Relaxed structures from a DFT study of these cases:
- tricarbonyl(trimethylenemethane)ruthenium adsorbed on a full inhibitor layer of bis(dimethylamino)dimethylsilane (bound by SiMe2(NMe2)2 + H* → SiC4H12N* + C2H7N; 1.4 per nm²) on Cu2O(100) with 5.6 bridging OH per nm² (a model of copper's native oxide)
- the reaction O-H* + Ru(tmm)(CO)3 → O-Ru(CO)3(tmm·H)* (Ru(tmm)(CO)3 = tricarbonyl(trimethylenemethane)ruthenium) at a full inhibitor layer of bis(dimethylamino)dimethylsilane (bound by SiMe2(NMe2)2 + H* → SiC4H12N* + C2H7N; 1.4 per nm²) on Cu2O(100) with 5.6 bridging OH per nm² (a model of copper's native oxide)
- the reaction Ru(tmm)(CO)3 → Ru(tmm)(CO)2* + CO (Ru(tmm)(CO)3 = tricarbonyl(trimethylenemethane)ruthenium) at a full inhibitor layer of bis(dimethylamino)dimethylsilane (bound by SiMe2(NMe2)2 + H* → SiC4H12N* + C2H7N; 1.4 per nm²) on Cu2O(100) with 5.6 bridging OH per nm² (a model of copper's native oxide)
- the reaction [C4H12NSi]* + Ru(tmm)(CO)3 → [C4H12NSi]Ru(tmm)(CO)2* + CO (Ru(tmm)(CO)3 = tricarbonyl(trimethylenemethane)ruthenium) at a full inhibitor layer of bis(dimethylamino)dimethylsilane (bound by SiMe2(NMe2)2 + H* → SiC4H12N* + C2H7N; 1.4 per nm²) on Cu2O(100) with 5.6 bridging OH per nm² (a model of copper's native oxide)
- tricarbonyl(trimethylenemethane)ruthenium adsorbed on a full inhibitor layer of bis(dimethylamino)dimethylsilane (bound by SiMe2(NMe2)2 + H* → SiC4H12N* + C2H7N; 1.4 per nm²), less one molecule per cell, on Cu2O(100) with 5.6 bridging OH per nm² (a model of copper's native oxide)
- the reaction O-H* + Ru(tmm)(CO)3 → O-Ru(CO)3(tmm·H)* (Ru(tmm)(CO)3 = tricarbonyl(trimethylenemethane)ruthenium) at a full inhibitor layer of bis(dimethylamino)dimethylsilane (bound by SiMe2(NMe2)2 + H* → SiC4H12N* + C2H7N; 1.4 per nm²), less one molecule per cell, on Cu2O(100) with 5.6 bridging OH per nm² (a model of copper's native oxide)
- the reaction Ru(tmm)(CO)3 → Ru(tmm)(CO)2* + CO (Ru(tmm)(CO)3 = tricarbonyl(trimethylenemethane)ruthenium) at a full inhibitor layer of bis(dimethylamino)dimethylsilane (bound by SiMe2(NMe2)2 + H* → SiC4H12N* + C2H7N; 1.4 per nm²), less one molecule per cell, on Cu2O(100) with 5.6 bridging OH per nm² (a model of copper's native oxide)
- the reaction [C4H12NSi]* + Ru(tmm)(CO)3 → [C4H12NSi]Ru(tmm)(CO)2* + CO (Ru(tmm)(CO)3 = tricarbonyl(trimethylenemethane)ruthenium) at a full inhibitor layer of bis(dimethylamino)dimethylsilane (bound by SiMe2(NMe2)2 + H* → SiC4H12N* + C2H7N; 1.4 per nm²), less one molecule per cell, on Cu2O(100) with 5.6 bridging OH per nm² (a model of copper's native oxide)

They can include metastable forms and reference structures, such as a clean host or a free molecule. Learned potentials proposed many of the starting structures, and made any amorphous part.

A slab (C11Cu64H33NO43RuSi), relaxed in r2SCAN+rVV10 with the first 56 atoms held:
154
Lattice="11.9648 0 0 0 11.9648 0 0 0 30" pbc="T T F"
H 2.984 0.804 6.008
H 8.967 0.816 6.012
H 5.975 3.802 6.002
H 11.955 3.81 6.005
H 2.991 6.791 6.003
H 8.97 6.787 6
H 5.982 9.79 6.003
H 11.963 9.783 6.015
O 5.976 2.989 6.521
O 11.957 2.994 6.521
O 2.989 5.976 6.522
O 8.971 5.975 6.521
O 5.98 8.975 6.521
O 11.962 8.967 6.53
O 2.984 11.954 6.526
O 8.966 11.963 6.525
Cu 1.565 0.014 7.71
Cu 4.402 0.014 7.711
Cu 7.549 0.019 7.712
Cu 10.384 0.017 7.71
Cu 1.411 3.013 7.706
Cu 4.558 3.011 7.706
Cu 7.394 3.013 7.707
Cu 10.54 3.014 7.707
Cu 1.57 6.001 7.707
Cu 4.406 5.999 7.709
Cu 7.552 5.999 7.706
Cu 10.388 6.001 7.708
Cu 1.416 8.988 7.714
Cu 4.563 8.997 7.707
Cu 7.397 8.995 7.708
Cu 10.542 8.988 7.713
O 5.975 0.001 8.656
O 2.984 2.989 8.651
O 8.967 2.991 8.653
O 5.98 5.982 8.652
O 11.962 5.983 8.652
O 2.992 8.972 8.655
O 8.968 8.971 8.656
O 11.957 11.963 8.655
Cu 2.983 1.487 9.713
Cu 5.978 1.505 9.71
Cu 8.969 1.488 9.714
Cu 11.959 1.503 9.708
Cu 2.985 4.491 9.708
Cu 5.98 4.481 9.716
Cu 8.97 4.493 9.71
Cu 11.96 4.482 9.714
Cu 2.989 7.469 9.715
Cu 5.978 7.486 9.708
Cu 8.969 7.469 9.718
Cu 11.961 7.485 9.71
Cu 2.986 10.476 9.71
Cu 5.977 10.463 9.717
Cu 8.969 10.476 9.71
Cu 11.958 10.46 9.715
O 8.991 0 10.789
O 5.996 2.991 10.792
O 11.932 2.987 10.792
O 3.036 5.977 10.786
O 8.975 5.979 10.789
O 5.927 8.97 10.79
O 11.95 8.969 10.794
O 2.987 11.961 10.791
Cu 4.489 2.972 11.846
Cu 1.544 5.927 11.848
Cu 10.484 5.939 11.839
Cu 10.437 8.978 11.841
Cu 10.476 0.009 11.873
Cu 1.471 2.968 11.85
Cu 7.476 3.019 11.887
Cu 10.452 3.002 11.889
Cu 4.519 5.996 11.873
Cu 7.505 6.01 11.888
Cu 1.464 8.946 11.884
Cu 4.442 8.961 11.882
Cu 7.42 8.989 11.857
Cu 4.487 11.94 11.857
Cu 1.505 11.958 11.876
Cu 7.503 11.951 11.864
O 2.982 2.956 12.899
O 0.034 5.868 12.881
O 8.929 9.021 12.895
O 5.996 11.921 12.909
O 0.01 11.963 12.944
O 8.962 3.049 12.971
O 6.01 6.032 12.951
O 2.949 8.935 12.964
Cu 5.948 1.557 13.803
Cu 8.979 7.452 13.847
Cu 11.92 7.473 13.761
Cu 2.98 1.392 13.864
Cu 9.003 1.435 13.851
Cu 0.01 1.552 13.917
Cu 0.006 4.328 13.885
Cu 5.934 4.441 13.851
Cu 3.013 4.518 13.865
Cu 9.118 4.631 13.905
Cu 3.03 7.348 13.892
Cu 5.939 7.581 13.93
Cu 5.937 10.372 13.893
Cu 11.917 10.371 13.852
Cu 2.976 10.522 13.892
Cu 8.973 10.58 13.865
O 11.819 8.889 14.93
O 5.812 2.984 14.965
O 9.008 0.029 15.065
O 11.947 2.949 15.127
O 3.005 5.919 15.074
O 9.098 6.068 15.062
O 5.935 8.991 15.123
O 2.941 11.951 15.066
H 9.867 0.015 15.508
H 9.922 6.267 15.55
H 3.753 0.001 15.588
H 0.812 2.954 15.622
H 6.535 2.972 15.61
H 3.811 5.872 15.605
H 5.108 9.007 15.62
H 8.689 2.399 16.217
H 0.884 6.032 16.328
H 2.265 8.009 16.622
Si 11.854 8.69 16.561
H 8.354 4.152 16.68
O 5.517 0.137 16.787
H 2.083 9.756 16.838
H 11.496 5.056 16.912
H 9.821 10.075 16.925
C 8.428 3.114 16.993
N 11.157 7.136 16.96
C 0.089 5.986 17.076
C 1.666 8.782 17.114
H 11.317 11.013 17.088
C 10.839 10.055 17.323
C 5.99 1.018 17.35
O 4.805 4.643 17.627
H 9.54 6.104 17.799
H 9.342 7.853 17.755
H 8.992 0.695 17.938
C 5.519 3.797 17.917
C 10.065 7.056 17.923
H 0.559 5.924 18.07
H 1.773 8.656 18.195
C 8.822 2.821 18.336
Ru 6.778 2.424 18.376
H 10.78 9.98 18.412
C 8.767 1.438 18.694
H 10.415 7.109 18.965
H 8.235 4.776 19.075
C 8.333 3.728 19.327
H 8.957 1.155 19.722
C 5.968 1.893 20.023
H 8.505 3.503 20.372
O 5.519 1.59 21.031

A slab (C4Cu64H27NO40Si), relaxed in r2SCAN+rVV10 with the first 56 atoms held:
137
Lattice="11.9648 0 0 0 11.9648 0 0 0 27.5" pbc="T T F"
H 2.984 0.804 6.008
H 8.967 0.816 6.012
H 5.975 3.802 6.002
H 11.955 3.81 6.005
H 2.991 6.791 6.003
H 8.97 6.787 6
H 5.982 9.79 6.003
H 11.963 9.783 6.015
O 5.976 2.989 6.521
O 11.957 2.994 6.521
O 2.989 5.976 6.522
O 8.971 5.975 6.521
O 5.98 8.975 6.521
O 11.962 8.967 6.53
O 2.984 11.954 6.526
O 8.966 11.963 6.525
Cu 1.565 0.014 7.71
Cu 4.402 0.014 7.711
Cu 7.549 0.019 7.711
Cu 10.384 0.017 7.71
Cu 1.411 3.013 7.706
Cu 4.558 3.011 7.706
Cu 7.394 3.013 7.707
Cu 10.54 3.014 7.707
Cu 1.57 6.001 7.706
Cu 4.406 5.999 7.708
Cu 7.552 5.999 7.706
Cu 10.388 6.001 7.708
Cu 1.416 8.988 7.714
Cu 4.563 8.997 7.706
Cu 7.397 8.995 7.708
Cu 10.542 8.988 7.713
O 5.975 0.001 8.656
O 2.984 2.989 8.651
O 8.967 2.991 8.653
O 5.98 5.982 8.652
O 11.962 5.983 8.652
O 2.992 8.972 8.655
O 8.968 8.971 8.656
O 11.957 11.963 8.655
Cu 2.983 1.487 9.713
Cu 5.978 1.505 9.71
Cu 8.969 1.488 9.714
Cu 11.959 1.503 9.708
Cu 2.985 4.491 9.708
Cu 5.98 4.481 9.716
Cu 8.97 4.493 9.71
Cu 11.96 4.482 9.714
Cu 2.989 7.469 9.715
Cu 5.978 7.486 9.708
Cu 8.969 7.469 9.718
Cu 11.961 7.485 9.71
Cu 2.986 10.476 9.71
Cu 5.977 10.463 9.717
Cu 8.969 10.476 9.71
Cu 11.958 10.46 9.715
O 9.009 0.001 10.79
O 5.976 2.99 10.792
O 11.95 2.987 10.785
O 3.025 5.977 10.787
O 8.993 5.979 10.787
O 5.912 8.971 10.788
O 11.945 8.969 10.795
O 2.979 11.962 10.795
Cu 10.501 5.958 11.845
Cu 7.415 8.986 11.839
Cu 10.431 8.971 11.844
Cu 4.49 11.962 11.848
Cu 7.513 0.013 11.858
Cu 1.476 2.97 11.855
Cu 4.476 2.975 11.856
Cu 7.465 3.017 11.871
Cu 10.467 3.014 11.873
Cu 1.543 5.969 11.867
Cu 4.525 5.979 11.853
Cu 7.512 5.988 11.872
Cu 1.439 8.948 11.91
Cu 4.427 8.967 11.878
Cu 1.512 11.908 11.9
Cu 10.5 11.935 11.876
O 6.001 0.01 12.901
O 2.971 2.966 12.921
O 8.964 3.063 12.928
O 0.041 5.948 12.909
O 6.015 5.983 12.934
O 8.914 9.011 12.887
O 2.937 8.955 12.97
O 0.022 11.864 12.972
Cu 9.007 1.484 13.849
Cu 0.057 4.361 13.842
Cu 8.948 7.425 13.822
Cu 11.778 7.539 13.807
Cu 8.977 10.593 13.826
Cu 3.051 1.392 13.868
Cu 0.045 1.501 13.869
Cu 5.968 1.577 13.858
Cu 5.995 4.402 13.867
Cu 3.097 4.544 13.859
Cu 9.041 4.613 13.911
Cu 3.128 7.374 13.885
Cu 6.031 7.568 13.868
Cu 6.014 10.409 13.86
Cu 3.052 10.532 13.902
Cu 11.802 10.314 13.95
O 9.016 0.055 15.01
O 0.081 2.939 15.032
O 9.017 6.049 15.045
O 6.069 8.994 15.049
O 5.964 2.986 15.056
O 3.253 5.947 15.062
O 11.637 8.873 15.086
O 3.107 11.957 15.082
H 4.151 5.932 15.421
H 3.974 0.002 15.51
H 9.863 0.069 15.474
H 0.927 2.928 15.499
H 5.116 2.999 15.516
H 9.844 6.195 15.562
H 5.263 8.989 15.579
H 1.079 6.633 15.996
H 8.655 8.681 16.4
H 0.328 5.136 16.549
Si 11.137 8.603 16.629
H 9.312 10.276 16.734
C 0.458 6.199 16.782
N 11.121 6.859 16.851
C 9.417 9.217 16.976
H 1.425 9.04 17.547
H 0.441 10.498 17.602
H 1.012 6.275 17.73
H 10.229 5.221 17.811
C 0.419 9.415 17.752
C 10.322 6.304 17.943
H 9.319 6.726 17.936
H 9.177 9.106 18.037
H 0.195 9.229 18.806
H 10.778 6.481 18.929

A slab (C4Cu64H27NO40Si), relaxed in r2SCAN+rVV10 with the first 56 atoms held:
137
Lattice="11.9648 0 0 0 11.9648 0 0 0 27.5" pbc="T T F"
H 2.984 0.804 6.008
H 8.967 0.816 6.012
H 5.975 3.802 6.002
H 11.955 3.81 6.005
H 2.991 6.791 6.003
H 8.97 6.787 6
H 5.982 9.79 6.003
H 11.963 9.783 6.015
O 5.976 2.989 6.521
O 11.957 2.994 6.521
O 2.989 5.976 6.522
O 8.971 5.975 6.521
O 5.98 8.975 6.521
O 11.962 8.967 6.53
O 2.984 11.954 6.526
O 8.966 11.963 6.525
Cu 1.565 0.014 7.71
Cu 4.402 0.014 7.711
Cu 7.549 0.019 7.711
Cu 10.384 0.017 7.71
Cu 1.411 3.013 7.706
Cu 4.558 3.011 7.706
Cu 7.394 3.013 7.707
Cu 10.54 3.014 7.707
Cu 1.57 6.001 7.706
Cu 4.406 5.999 7.708
Cu 7.552 5.999 7.706
Cu 10.388 6.001 7.708
Cu 1.416 8.988 7.714
Cu 4.563 8.997 7.706
Cu 7.397 8.995 7.708
Cu 10.542 8.988 7.713
O 5.975 0.001 8.656
O 2.984 2.989 8.651
O 8.967 2.991 8.653
O 5.98 5.982 8.652
O 11.962 5.983 8.652
O 2.992 8.972 8.655
O 8.968 8.971 8.656
O 11.957 11.963 8.655
Cu 2.983 1.487 9.713
Cu 5.978 1.505 9.71
Cu 8.969 1.488 9.714
Cu 11.959 1.503 9.708
Cu 2.985 4.491 9.708
Cu 5.98 4.481 9.716
Cu 8.97 4.493 9.71
Cu 11.96 4.482 9.714
Cu 2.989 7.469 9.715
Cu 5.978 7.486 9.708
Cu 8.969 7.469 9.718
Cu 11.961 7.485 9.71
Cu 2.986 10.476 9.71
Cu 5.977 10.463 9.717
Cu 8.969 10.476 9.71
Cu 11.958 10.46 9.715
O 8.974 0 10.79
O 6.014 2.991 10.795
O 11.949 2.987 10.789
O 3.038 5.977 10.784
O 8.962 5.98 10.789
O 5.921 8.97 10.789
O 11.946 8.969 10.79
O 2.981 11.961 10.791
Cu 1.491 2.962 11.843
Cu 1.544 5.93 11.842
Cu 10.476 5.937 11.83
Cu 10.43 8.972 11.831
Cu 7.483 0.006 11.863
Cu 10.464 0.002 11.869
Cu 4.516 2.971 11.86
Cu 7.498 3.016 11.886
Cu 10.475 2.999 11.889
Cu 4.522 5.968 11.87
Cu 7.492 5.988 11.888
Cu 1.457 8.949 11.882
Cu 4.434 8.966 11.874
Cu 7.415 8.983 11.851
Cu 1.499 11.951 11.877
Cu 4.479 11.963 11.858
O 5.981 0.008 12.921
O 2.999 2.95 12.898
O 0.03 5.869 12.867
O 8.924 9.008 12.888
O 11.963 11.946 12.938
O 8.989 3.047 12.972
O 6.003 5.978 12.962
O 2.943 8.951 12.96
Cu 8.968 7.438 13.84
Cu 11.885 7.47 13.75
Cu 3.014 1.389 13.866
Cu 0.041 1.535 13.907
Cu 8.978 1.457 13.887
Cu 6.018 1.575 13.878
Cu 0.05 4.328 13.869
Cu 6.025 4.4 13.899
Cu 3.044 4.518 13.851
Cu 9.103 4.611 13.937
Cu 3.047 7.358 13.874
Cu 5.963 7.561 13.894
Cu 5.948 10.402 13.875
Cu 11.875 10.363 13.859
Cu 3.007 10.531 13.897
Cu 8.936 10.57 13.854
O 11.755 8.876 14.928
O 8.892 0.021 15.043
O 0.068 2.943 15.102
O 6.01 2.98 15.082
O 3.088 5.927 15.055
O 9.073 6.062 15.062
O 5.948 8.99 15.068
O 3.013 11.955 15.081
H 3.944 5.9 15.503
H 3.85 0.014 15.562
H 9.674 0 15.609
H 0.914 2.94 15.568
H 6.835 2.973 15.583
H 9.885 6.262 15.574
H 5.112 8.989 15.551
H 0.889 6.055 16.236
H 2.213 8.066 16.61
Si 11.781 8.661 16.557
H 11.566 5.014 16.851
N 11.136 7.076 16.932
H 1.971 9.798 16.87
H 9.699 9.965 16.922
C 0.121 5.966 17.008
C 1.587 8.805 17.121
H 11.158 10.956 17.101
C 10.715 9.98 17.325
H 9.326 7.707 17.809
H 9.612 5.971 17.864
H 0.627 5.919 17.984
C 10.095 6.949 17.95
H 1.698 8.655 18.198
H 10.651 9.894 18.412
H 10.493 7.036 18.973

A slab (C11Cu64H33NO43RuSi), relaxed in r2SCAN+rVV10 with the first 56 atoms held:
154
Lattice="11.9648 0 0 0 11.9648 0 0 0 30" pbc="T T F"
H 2.984 0.804 6.008
H 8.967 0.816 6.012
H 5.975 3.802 6.002
H 11.955 3.81 6.005
H 2.991 6.791 6.003
H 8.97 6.787 6
H 5.982 9.79 6.003
H 11.963 9.783 6.015
O 5.976 2.989 6.521
O 11.957 2.994 6.521
O 2.989 5.976 6.522
O 8.971 5.975 6.521
O 5.98 8.975 6.521
O 11.962 8.967 6.53
O 2.984 11.954 6.526
O 8.966 11.963 6.525
Cu 1.565 0.014 7.71
Cu 4.402 0.014 7.711
Cu 7.549 0.019 7.712
Cu 10.384 0.017 7.71
Cu 1.411 3.013 7.706
Cu 4.558 3.011 7.706
Cu 7.394 3.013 7.707
Cu 10.54 3.014 7.707
Cu 1.57 6.001 7.707
Cu 4.406 5.999 7.709
Cu 7.552 5.999 7.706
Cu 10.388 6.001 7.708
Cu 1.416 8.988 7.714
Cu 4.563 8.997 7.707
Cu 7.397 8.995 7.708
Cu 10.542 8.988 7.713
O 5.975 0.001 8.656
O 2.984 2.989 8.651
O 8.967 2.991 8.653
O 5.98 5.982 8.652
O 11.962 5.983 8.652
O 2.992 8.972 8.655
O 8.968 8.971 8.656
O 11.957 11.963 8.655
Cu 2.983 1.487 9.713
Cu 5.978 1.505 9.71
Cu 8.969 1.488 9.714
Cu 11.959 1.503 9.708
Cu 2.985 4.491 9.708
Cu 5.98 4.481 9.716
Cu 8.97 4.493 9.71
Cu 11.96 4.482 9.714
Cu 2.989 7.469 9.715
Cu 5.978 7.486 9.708
Cu 8.969 7.469 9.718
Cu 11.961 7.485 9.71
Cu 2.986 10.476 9.71
Cu 5.977 10.463 9.717
Cu 8.969 10.476 9.71
Cu 11.958 10.46 9.715
O 8.966 -0.001 10.794
O 6.027 2.99 10.796
O 11.895 2.986 10.789
O 3.112 5.977 10.782
O 8.927 5.983 10.801
O 5.957 8.969 10.782
O 11.936 8.97 10.79
O 2.983 11.96 10.788
Cu 4.488 0.033 11.848
Cu 1.452 2.967 11.823
Cu 4.491 2.96 11.805
Cu 1.59 5.933 11.799
Cu 10.474 5.96 11.798
Cu 1.472 8.945 11.848
Cu 4.461 8.956 11.847
Cu 10.43 8.986 11.848
Cu 7.477 0.046 11.872
Cu 7.525 3.029 11.865
Cu 10.421 3.032 11.898
Cu 4.555 5.864 11.93
Cu 7.477 5.926 11.937
Cu 7.433 8.976 11.868
Cu 1.494 11.954 11.867
Cu 10.455 11.957 11.874
O 2.98 2.971 12.848
O 0.057 5.886 12.796
O 5.976 0.09 12.931
O 2.966 8.932 12.915
O 8.93 9.024 12.917
O 11.961 11.93 12.932
O 8.957 3.133 13.024
O 6.018 5.793 13.041
Cu 0.054 7.468 13.722
Cu 3.018 1.404 13.805
Cu 5.995 1.738 13.764
Cu 0.019 4.364 13.828
Cu 2.979 4.512 13.837
Cu 3.054 7.343 13.837
Cu 5.89 7.502 13.775
Cu 5.917 10.443 13.811
Cu 3.043 10.511 13.848
Cu 8.996 1.509 13.888
Cu 11.901 1.538 13.87
Cu 9.168 7.483 13.878
Cu 0.017 10.343 13.851
Cu 8.929 10.599 13.863
Cu 9.269 4.673 13.991
Cu 6.568 5.221 14.794
O 6.259 3.187 14.932
O 0.021 8.855 14.928
O 5.91 8.969 14.923
O 8.9 0.064 15.04
O 11.82 2.969 15.026
O 3.028 5.922 15.026
O 3.021 11.95 14.996
O 9.416 6.132 15.102
H 7.153 2.977 15.244
H 3.842 0.073 15.501
H 5.113 8.973 15.468
H 9.679 0.035 15.609
H 0.609 2.922 15.632
H 3.822 5.888 15.574
H 10.228 6.349 15.625
H 6.648 0.265 16.193
H 1.092 6.023 16.215
C 7.019 6.083 16.287
C 3.317 2.552 16.568
H 2.441 8.069 16.648
Si 0.047 8.663 16.559
O 2.163 2.516 16.689
H 2.197 9.812 16.847
C 5.864 0.504 16.908
Ru 5.158 2.696 16.871
H 11.796 5.012 16.934
H 9.908 9.933 16.901
C 0.364 5.965 17.026
N 11.372 7.074 16.954
H 11.349 10.962 17.013
H 5.092 11.717 17.042
H 7.978 2.143 17.149
C 1.813 8.826 17.128
O 7.227 6.709 17.213
C 10.929 9.989 17.292
C 4.819 4.418 17.509
C 7.166 2.329 17.848
H 9.62 7.738 17.929
C 6.184 1.315 18.034
O 4.504 5.408 18.017
H 0.916 5.953 17.977
H 9.887 5.998 17.977
C 10.386 6.971 18.03
H 1.918 8.71 18.21
H 10.879 9.956 18.382
H 7.385 3.008 18.663
C 5.039 1.741 18.802
H 4.21 1.051 18.913
H 10.844 7.057 19.026
H 5.197 2.413 19.636

A slab (C10Cu64H33NO42RuSi), relaxed in r2SCAN+rVV10 with the first 56 atoms held:
152
Lattice="11.9648 0 0 0 11.9648 0 0 0 30" pbc="T T F"
H 2.984 0.804 6.008
H 8.967 0.816 6.012
H 5.975 3.802 6.002
H 11.955 3.81 6.005
H 2.991 6.791 6.003
H 8.97 6.787 6
H 5.982 9.79 6.003
H 11.963 9.783 6.015
O 5.976 2.989 6.521
O 11.957 2.994 6.521
O 2.989 5.976 6.522
O 8.971 5.975 6.521
O 5.98 8.975 6.521
O 11.962 8.967 6.53
O 2.984 11.954 6.526
O 8.966 11.963 6.525
Cu 1.565 0.014 7.71
Cu 4.402 0.014 7.711
Cu 7.549 0.019 7.712
Cu 10.384 0.017 7.71
Cu 1.411 3.013 7.706
Cu 4.558 3.011 7.706
Cu 7.394 3.013 7.707
Cu 10.54 3.014 7.707
Cu 1.57 6.001 7.707
Cu 4.406 5.999 7.709
Cu 7.552 5.999 7.706
Cu 10.388 6.001 7.708
Cu 1.416 8.988 7.714
Cu 4.563 8.997 7.707
Cu 7.397 8.995 7.708
Cu 10.542 8.988 7.713
O 5.975 0.001 8.656
O 2.984 2.989 8.651
O 8.967 2.991 8.653
O 5.98 5.982 8.652
O 11.962 5.983 8.652
O 2.992 8.972 8.655
O 8.968 8.971 8.656
O 11.957 11.963 8.655
Cu 2.983 1.487 9.713
Cu 5.978 1.505 9.71
Cu 8.969 1.488 9.714
Cu 11.959 1.503 9.708
Cu 2.985 4.491 9.708
Cu 5.98 4.481 9.716
Cu 8.97 4.493 9.71
Cu 11.96 4.482 9.714
Cu 2.989 7.469 9.715
Cu 5.978 7.486 9.708
Cu 8.969 7.469 9.718
Cu 11.961 7.485 9.71
Cu 2.986 10.476 9.71
Cu 5.977 10.463 9.717
Cu 8.969 10.476 9.71
Cu 11.958 10.46 9.715
O 2.958 -0.001 10.787
O 8.993 0.001 10.793
O 0.002 2.985 10.793
O 6.003 2.991 10.793
O 3.026 5.977 10.782
O 8.968 5.979 10.791
O 5.93 8.97 10.792
O 11.952 8.968 10.792
Cu 1.539 5.927 11.847
Cu 10.485 5.934 11.831
Cu 10.439 8.977 11.837
Cu 4.46 11.929 11.84
Cu 7.487 11.923 11.845
Cu 1.5 2.983 11.867
Cu 4.522 2.989 11.883
Cu 7.502 3.012 11.86
Cu 10.476 2.989 11.875
Cu 4.504 6.017 11.867
Cu 7.488 6.031 11.878
Cu 1.457 8.957 11.893
Cu 4.443 8.969 11.878
Cu 7.426 8.987 11.856
Cu 1.492 11.945 11.891
Cu 10.477 11.953 11.885
O 3.009 2.998 12.925
O 0.034 5.857 12.878
O 5.99 6.064 12.945
O 8.936 9.026 12.896
O 5.97 11.876 12.885
O 8.983 3.03 12.955
O 2.95 8.97 12.96
O 0.006 11.908 12.965
Cu 6.053 1.513 13.767
Cu 6.03 4.446 13.798
Cu 8.957 7.447 13.835
Cu 11.877 7.453 13.768
Cu 3.049 1.418 13.86
Cu 8.977 1.44 13.877
Cu 11.916 1.506 13.917
Cu 11.927 4.314 13.873
Cu 3.097 4.555 13.895
Cu 9.092 4.6 13.915
Cu 3.033 7.4 13.903
Cu 11.852 10.328 13.888
Cu 5.963 10.356 13.918
Cu 3.054 10.531 13.918
Cu 8.913 10.58 13.877
Cu 5.999 7.599 13.952
O 6.261 2.967 14.933
O 9.04 6.052 15.033
O 11.715 8.844 14.958
O 3.034 0.011 15.059
O 8.833 0.032 15.068
O 11.823 2.924 15.081
O 3.042 5.975 15.076
H 7.198 2.997 15.184
O 6.058 8.994 15.16
H 3.835 0.091 15.596
H 3.825 6.003 15.64
H 9.838 6.249 15.573
H 9.596 0.004 15.659
H 0.631 2.918 15.664
H 5.279 8.979 15.729
H 0.823 6.015 16.232
H 6.382 0.184 16.472
Si 11.692 8.615 16.587
C 3.423 2.809 16.685
H 2.128 8.045 16.714
O 2.266 2.825 16.761
H 11.509 4.96 16.845
Ru 5.277 2.821 16.947
N 11.054 7.016 16.927
H 9.577 9.883 16.898
C 0.055 5.917 17.003
H 1.861 9.774 16.963
H 8.001 1.929 17.139
H 11.018 10.897 17.114
C 5.683 0.591 17.2
C 1.478 8.777 17.202
C 5.28 4.669 17.251
C 10.583 9.914 17.328
H 4.823 11.941 17.446
O 5.229 5.804 17.463
H 9.53 5.887 17.829
H 9.234 7.622 17.807
C 7.277 2.298 17.862
C 10.007 6.866 17.938
H 0.56 5.872 17.979
C 6.184 1.457 18.217
H 1.558 8.63 18.283
H 10.492 9.829 18.413
H 7.638 3.024 18.579
C 5.157 2.12 18.985
H 10.4 6.933 18.964
H 4.254 1.567 19.22
H 5.458 2.85 19.727
